Relaxed surfaces of Ti3GeN2 (P63/mmc)

Miller indices refer to the conventional cell with roughly a = 3.0 Å, c = 18.0 Å. A slab's termination, or an adsorbate's site, needn't be the most stable one. Unless it was free, the lattice is the bulk crystal's, which may come from another functional.

A (10-10) slab with CO added as an adsorbate (CGe24N48OTi72), relaxed in r2SCAN with the first 72 atoms held:
146
Lattice="8.991 0 0 0 17.8942 0 0 0 27.6774" pbc="T T F"
Ge 0 4.474 6.172
Ge 2.997 4.474 6.172
Ge 5.994 4.474 6.172
Ti 1.498 2.389 7.141
Ti 4.495 2.389 7.141
Ti 7.492 2.389 7.141
Ti 1.498 6.558 7.141
Ti 4.495 6.558 7.141
Ti 7.492 6.558 7.141
N 0 1.172 7.79
N 2.997 1.172 7.79
N 5.994 1.172 7.79
N 0 7.776 7.79
N 2.997 7.776 7.79
N 5.994 7.776 7.79
Ge 1.498 4.474 8.707
Ge 4.495 4.474 8.707
Ge 7.492 4.474 8.707
Ti 1.498 0.053 8.796
Ti 4.495 0.053 8.796
Ti 7.492 0.053 8.796
Ti 1.498 8.894 8.796
Ti 4.495 8.894 8.796
Ti 7.492 8.894 8.796
N 0 10.229 9.535
N 2.997 10.229 9.535
N 5.994 10.229 9.535
N 0 16.612 9.535
N 2.997 16.612 9.535
N 5.994 16.612 9.535
Ti 0 2.398 9.589
Ti 2.997 2.398 9.589
Ti 5.994 2.398 9.589
Ti 0 6.549 9.589
Ti 2.997 6.549 9.589
Ti 5.994 6.549 9.589
N 1.498 1.225 10.426
N 4.495 1.225 10.426
N 7.492 1.225 10.426
N 1.498 7.722 10.426
N 4.495 7.722 10.426
N 7.492 7.722 10.426
Ti 1.498 11.347 10.426
Ti 4.495 11.347 10.426
Ti 7.492 11.347 10.426
Ti 1.498 15.494 10.426
Ti 4.495 15.494 10.426
Ti 7.492 15.494 10.426
Ti 0 0 11.291
Ti 2.997 0 11.291
Ti 5.994 0 11.291
Ge 0 4.474 11.291
Ge 2.997 4.474 11.291
Ge 5.994 4.474 11.291
Ti 0 8.947 11.291
Ti 2.997 8.947 11.291
Ti 5.994 8.947 11.291
Ge 0 13.421 11.291
Ge 2.997 13.421 11.291
Ge 5.994 13.421 11.291
Ti 1.498 2.4 12.156
Ti 4.495 2.4 12.156
Ti 7.492 2.4 12.156
Ti 1.498 6.547 12.156
Ti 4.495 6.547 12.156
Ti 7.492 6.547 12.156
N 1.498 10.172 12.156
N 4.495 10.172 12.156
N 7.492 10.172 12.156
N 1.498 16.669 12.156
N 4.495 16.669 12.156
N 7.492 16.669 12.156
Ti 0 11.342 13.049
Ti 2.996 11.342 13.045
Ti 5.994 11.342 13.044
Ti 2.996 15.501 13.049
Ti 5.995 15.501 13.049
N 0 1.251 13.076
N 2.997 1.25 13.077
N 5.994 1.251 13.077
N 0 7.696 13.079
N 2.997 7.696 13.078
N 5.995 7.696 13.078
Ti 0 15.497 13.051
Ti 1.496 8.973 13.858
Ti 4.496 8.974 13.856
Ti 7.495 8.974 13.858
Ge 1.498 13.419 13.884
Ge 4.495 13.422 13.874
Ge 7.493 13.419 13.881
Ti 1.498 17.869 13.855
Ti 4.496 17.87 13.856
Ti 7.493 17.869 13.855
Ge 1.495 4.474 14.193
Ge 4.496 4.473 14.187
Ge 7.495 4.474 14.194
N 2.996 10.174 14.75
N 5.995 10.175 14.749
Ti 0 2.303 14.8
Ti 2.997 2.305 14.799
Ti 5.994 2.305 14.8
Ti 0 6.643 14.804
Ti 2.996 6.642 14.8
Ti 5.995 6.643 14.8
N 0.001 10.177 14.761
N 0 16.667 14.752
N 2.995 16.668 14.753
N 5.996 16.667 14.754
Ti 1.504 11.365 15.6
Ti 4.495 11.362 15.589
Ti 7.487 11.365 15.596
Ti 1.496 15.471 15.603
Ti 4.495 15.475 15.598
Ti 7.496 15.471 15.601
N 1.499 1.214 15.675
N 4.496 1.215 15.673
N 7.493 1.214 15.675
N 1.499 7.733 15.675
N 4.495 7.728 15.669
N 7.491 7.734 15.676
Ti 2.993 9.045 16.392
Ti 5.999 9.046 16.393
Ti 0 9.053 16.407
Ti 0 17.794 16.396
Ti 2.995 17.797 16.394
Ti 5.997 17.795 16.395
Ge 0.002 13.392 16.515
Ge 3.011 13.418 16.503
Ge 5.985 13.418 16.492
N 4.496 10.146 17.408
N 1.51 10.153 17.382
N 7.483 10.156 17.38
N 1.5 16.694 17.409
N 4.496 16.694 17.405
N 7.491 16.691 17.409
Ti 0.001 15.488 18.048
Ti 3.002 11.334 18.068
Ti 5.991 11.344 18.062
Ti 3.003 15.501 18.068
Ti 5.987 15.49 18.063
Ti 0.004 11.343 18.167
Ge 1.538 13.431 19.021
Ge 7.464 13.431 19.014
Ge 4.482 13.418 19.053
C 8.988 10.685 20.164
O 8.979 10.366 21.267

A (10-10) slab with CO added as an adsorbate (CGe24N48OTi72), relaxed in r2SCAN with the first 72 atoms held:
146
Lattice="8.991 0 0 0 17.8942 0 0 0 27.6774" pbc="T T F"
Ge 0 4.474 6.172
Ge 2.997 4.474 6.172
Ge 5.994 4.474 6.172
Ti 1.498 2.389 7.141
Ti 4.495 2.389 7.141
Ti 7.492 2.389 7.141
Ti 1.498 6.558 7.141
Ti 4.495 6.558 7.141
Ti 7.492 6.558 7.141
N 0 1.172 7.79
N 2.997 1.172 7.79
N 5.994 1.172 7.79
N 0 7.776 7.79
N 2.997 7.776 7.79
N 5.994 7.776 7.79
Ge 1.498 4.474 8.707
Ge 4.495 4.474 8.707
Ge 7.492 4.474 8.707
Ti 1.498 0.053 8.796
Ti 4.495 0.053 8.796
Ti 7.492 0.053 8.796
Ti 1.498 8.894 8.796
Ti 4.495 8.894 8.796
Ti 7.492 8.894 8.796
N 0 10.229 9.535
N 2.997 10.229 9.535
N 5.994 10.229 9.535
N 0 16.612 9.535
N 2.997 16.612 9.535
N 5.994 16.612 9.535
Ti 0 2.398 9.589
Ti 2.997 2.398 9.589
Ti 5.994 2.398 9.589
Ti 0 6.549 9.589
Ti 2.997 6.549 9.589
Ti 5.994 6.549 9.589
N 1.498 1.225 10.426
N 4.495 1.225 10.426
N 7.492 1.225 10.426
N 1.498 7.722 10.426
N 4.495 7.722 10.426
N 7.492 7.722 10.426
Ti 1.498 11.347 10.426
Ti 4.495 11.347 10.426
Ti 7.492 11.347 10.426
Ti 1.498 15.494 10.426
Ti 4.495 15.494 10.426
Ti 7.492 15.494 10.426
Ti 0 0 11.291
Ti 2.997 0 11.291
Ti 5.994 0 11.291
Ge 0 4.474 11.291
Ge 2.997 4.474 11.291
Ge 5.994 4.474 11.291
Ti 0 8.947 11.291
Ti 2.997 8.947 11.291
Ti 5.994 8.947 11.291
Ge 0 13.421 11.291
Ge 2.997 13.421 11.291
Ge 5.994 13.421 11.291
Ti 1.498 2.4 12.156
Ti 4.495 2.4 12.156
Ti 7.492 2.4 12.156
Ti 1.498 6.547 12.156
Ti 4.495 6.547 12.156
Ti 7.492 6.547 12.156
N 1.498 10.172 12.156
N 4.495 10.172 12.156
N 7.492 10.172 12.156
N 1.498 16.669 12.156
N 4.495 16.669 12.156
N 7.492 16.669 12.156
Ti 0 11.344 13.05
Ti 5.993 11.343 13.047
Ti 5.995 15.5 13.047
N -0.001 1.248 13.078
N 2.998 1.248 13.077
N 5.995 1.248 13.077
N 0 7.696 13.075
N 2.996 7.697 13.075
N 5.993 7.696 13.074
Ti 2.998 11.345 13.053
Ti 3.001 15.502 13.053
Ti 8.989 15.502 13.052
Ti 1.497 8.971 13.852
Ti 4.495 8.973 13.855
Ti 7.491 8.97 13.853
Ge 1.504 13.423 13.88
Ge 4.496 13.424 13.902
Ge 7.488 13.422 13.893
Ti 1.499 17.865 13.865
Ti 4.497 17.861 13.863
Ti 7.494 17.862 13.866
Ge 1.494 4.475 14.182
Ge 4.495 4.476 14.174
Ge 7.496 4.475 14.179
Ti -0.001 2.307 14.795
Ti 2.997 2.313 14.791
Ti 5.994 2.313 14.792
Ti 2.996 6.643 14.798
Ti 5.993 6.639 14.796
Ti 8.989 6.645 14.799
N 0.003 10.175 14.75
N 2.994 10.173 14.751
N 5.991 10.171 14.75
N 0.004 16.661 14.759
N 2.999 16.664 14.763
N 5.992 16.663 14.757
Ti 1.503 11.371 15.603
Ti 4.493 11.371 15.599
Ti 7.491 11.363 15.591
Ti 1.506 15.478 15.615
Ti 4.504 15.48 15.617
Ti 7.487 15.484 15.605
N 1.499 1.221 15.657
N 4.498 1.23 15.666
N 7.491 1.226 15.672
N 1.497 7.729 15.672
N 4.493 7.726 15.669
N 7.491 7.729 15.67
Ti 2.991 9.043 16.392
Ti 5.992 9.033 16.389
Ti 8.99 9.05 16.395
Ti 3.004 17.808 16.396
Ti 5.994 17.823 16.39
Ti 8.985 17.791 16.404
Ge 0.046 13.442 16.5
Ge 5.995 13.429 16.485
Ge 2.96 13.457 16.597
N 1.498 16.719 17.326
N 4.484 10.129 17.404
N 7.493 10.135 17.408
N 1.494 10.158 17.401
N 4.485 16.72 17.407
N 7.501 16.698 17.409
Ti 5.985 11.321 18.026
Ti 8.982 11.365 18.042
Ti 5.987 15.517 18.044
Ti 3.006 11.318 18.086
Ti 0.051 15.483 18.165
Ti 2.949 15.618 18.256
Ge 4.494 13.387 19.011
Ge 7.407 13.389 18.965
Ge 1.502 13.221 19.377
C 1.358 15.228 19.705
O 2.414 15.893 20.112

A (10-10) slab with CO added as an adsorbate (CGe24N48OTi72), relaxed in r2SCAN with the first 72 atoms held:
146
Lattice="8.991 0 0 0 17.8942 0 0 0 27.6774" pbc="T T F"
Ge 0 4.474 6.172
Ge 2.997 4.474 6.172
Ge 5.994 4.474 6.172
Ti 1.498 2.389 7.141
Ti 4.495 2.389 7.141
Ti 7.492 2.389 7.141
Ti 1.498 6.558 7.141
Ti 4.495 6.558 7.141
Ti 7.492 6.558 7.141
N 0 1.172 7.79
N 2.997 1.172 7.79
N 5.994 1.172 7.79
N 0 7.776 7.79
N 2.997 7.776 7.79
N 5.994 7.776 7.79
Ge 1.498 4.474 8.707
Ge 4.495 4.474 8.707
Ge 7.492 4.474 8.707
Ti 1.498 0.053 8.796
Ti 4.495 0.053 8.796
Ti 7.492 0.053 8.796
Ti 1.498 8.894 8.796
Ti 4.495 8.894 8.796
Ti 7.492 8.894 8.796
N 0 10.229 9.535
N 2.997 10.229 9.535
N 5.994 10.229 9.535
N 0 16.612 9.535
N 2.997 16.612 9.535
N 5.994 16.612 9.535
Ti 0 2.398 9.589
Ti 2.997 2.398 9.589
Ti 5.994 2.398 9.589
Ti 0 6.549 9.589
Ti 2.997 6.549 9.589
Ti 5.994 6.549 9.589
N 1.498 1.225 10.426
N 4.495 1.225 10.426
N 7.492 1.225 10.426
N 1.498 7.722 10.426
N 4.495 7.722 10.426
N 7.492 7.722 10.426
Ti 1.498 11.347 10.426
Ti 4.495 11.347 10.426
Ti 7.492 11.347 10.426
Ti 1.498 15.494 10.426
Ti 4.495 15.494 10.426
Ti 7.492 15.494 10.426
Ti 0 0 11.291
Ti 2.997 0 11.291
Ti 5.994 0 11.291
Ge 0 4.474 11.291
Ge 2.997 4.474 11.291
Ge 5.994 4.474 11.291
Ti 0 8.947 11.291
Ti 2.997 8.947 11.291
Ti 5.994 8.947 11.291
Ge 0 13.421 11.291
Ge 2.997 13.421 11.291
Ge 5.994 13.421 11.291
Ti 1.498 2.4 12.156
Ti 4.495 2.4 12.156
Ti 7.492 2.4 12.156
Ti 1.498 6.547 12.156
Ti 4.495 6.547 12.156
Ti 7.492 6.547 12.156
N 1.498 10.172 12.156
N 4.495 10.172 12.156
N 7.492 10.172 12.156
N 1.498 16.669 12.156
N 4.495 16.669 12.156
N 7.492 16.669 12.156
N 0 1.257 13.044
Ti 0 11.334 13.047
Ti 2.996 11.341 13.046
Ti 5.995 11.341 13.046
Ti 0 15.508 13.046
Ti 2.997 15.5 13.046
Ti 5.994 15.5 13.046
N 3.001 1.253 13.08
N 5.99 1.253 13.08
N 0 7.687 13.069
N 2.999 7.703 13.067
N 5.992 7.703 13.067
Ti 1.48 8.94 13.85
Ti 7.511 8.94 13.85
Ti 1.476 0.01 13.852
Ti 7.515 0.01 13.852
Ti 4.496 8.98 13.854
Ge 1.49 13.42 13.884
Ge 4.495 13.42 13.874
Ge 7.501 13.42 13.884
Ti 4.496 17.85 13.857
Ge 1.662 4.463 14.031
Ge 7.329 4.463 14.031
Ge 4.496 4.469 14.281
N 2.99 10.165 14.746
N 6.001 10.165 14.746
N 2.988 16.673 14.747
N 6.003 16.673 14.747
Ti 3.004 2.282 14.811
Ti 5.988 2.282 14.811
Ti 3.015 6.658 14.788
Ti 5.976 6.658 14.788
N 0 10.152 14.751
N 0 16.687 14.751
Ti 0 2.489 14.887
Ti 0 6.52 14.895
Ti 1.495 11.348 15.588
Ti 7.496 11.348 15.588
Ti 4.496 11.361 15.588
Ti 1.496 15.49 15.586
Ti 4.496 15.475 15.587
Ti 7.495 15.49 15.586
N 1.502 1.215 15.668
N 4.496 1.198 15.676
N 7.489 1.215 15.668
N 1.504 7.713 15.658
N 4.496 7.747 15.672
N 7.487 7.713 15.658
C 0 4.24 15.946
Ti 0 9.016 16.392
Ti 2.996 9.046 16.394
Ti 5.995 9.046 16.394
Ti 0 17.827 16.388
Ti 2.995 17.783 16.401
Ti 5.996 17.783 16.401
Ge 0 13.417 16.481
Ge 2.991 13.417 16.467
Ge 6 13.417 16.467
O 0 5.246 16.652
N 1.496 10.143 17.401
N 7.495 10.143 17.401
N 4.496 10.154 17.399
N 1.498 16.689 17.402
N 4.496 16.681 17.403
N 7.494 16.689 17.402
Ti 2.994 11.359 18.048
Ti 5.997 11.359 18.048
Ti 2.995 15.471 18.048
Ti 5.996 15.471 18.048
Ti 0 11.339 18.054
Ti 0 15.493 18.052
Ge 1.479 13.416 19.032
Ge 4.496 13.415 19.023
Ge 7.512 13.416 19.032
